Relaxed point defects in Ta2V3C4 (C2/m)

Each is one defect in a periodic cell, named by the atoms that it adds and removes. Nearby atoms may have rearranged, and its site needn't be the most stable one. Unless it was free, the lattice is the bulk crystal's, which may come from another functional.

Si in place of one C atom (C31SiTa16V24), relaxed in LDA:
72
Lattice="3.4037 -5.9408 -6.3626 -6.8075 0 12.7252 -9.7349 0 -0.0146" pbc="T T T"
Si -2.864 -5.938 -5.736
V 0.734 -5.939 -5.211
C -5.377 -5.939 -4.538
C -0.481 -4.44 -4.494
Ta -6.725 -4.464 -3.872
Ta -1.712 -5.939 -3.711
Ta -4.457 -5.939 -2.55
Ta 0.424 -4.431 -2.485
Ta -4.495 -2.975 -2.521
C -5.795 -4.466 -1.881
C -0.936 -2.975 -1.861
C -0.875 -5.939 -1.808
V -7.017 -5.939 -1.175
V -2.167 -4.458 -1.153
V -7.041 -2.979 -1.177
V -2.176 -1.492 -1.158
C -3.515 -5.939 -0.623
C -8.384 -4.463 -0.606
C -3.493 -3.006 -0.631
C -8.416 -1.514 -0.621
V -9.725 -5.939 0.005
V -4.863 -4.458 -0.017
V -0.029 -2.982 -0.002
V -4.73 -1.599 -0.042
C -6.202 -5.939 0.595
C -1.342 -4.469 0.614
C -6.197 -2.986 0.592
C -1.339 -1.488 0.602
V -2.7 -5.939 1.149
V -7.555 -4.462 1.148
V -2.671 -2.992 1.164
V -7.663 -1.679 1.173
C -8.795 -5.939 1.862
C -3.937 -4.455 1.856
C -8.843 -3.015 1.871
C -3.885 -1.497 1.868
Ta -5.254 -5.939 2.491
Ta -10.132 -4.466 2.501
Ta -5.239 -2.954 2.495
Ta -10.129 -1.473 2.491
Ta -7.899 -2.962 3.842
Ta -7.904 -5.939 3.872
Ta -3.044 -4.454 3.86
Ta -2.98 -1.506 3.877
C -4.359 -5.939 4.496
C -9.211 -4.448 4.501
C -4.339 -2.962 4.501
C -9.199 -1.471 4.482
V -10.581 -5.939 4.999
V -5.58 -4.445 5.205
V -10.445 -2.958 5.186
V -5.571 -1.479 5.21
C -11.819 -4.423 5.741
C -6.896 -2.931 5.731
C -6.918 -5.939 5.755
C -11.788 -1.474 5.756
V -13.133 -5.939 6.346
V -8.132 -4.338 6.32
V -8.267 -1.479 6.346
V -3.432 -2.955 6.361
C -4.743 -4.449 6.965
C -9.601 -2.951 6.954
C -4.746 -1.468 6.977
V -11.067 -4.258 7.536
V -6.074 -2.944 7.526
V -10.959 -1.476 7.511
C -12.247 -2.922 8.233
C -7.341 -1.482 8.219
Ta -8.643 -2.983 8.857
Ta -13.536 -1.471 8.863
Ta -6.448 -1.483 10.223
C -12.614 -1.489 10.863
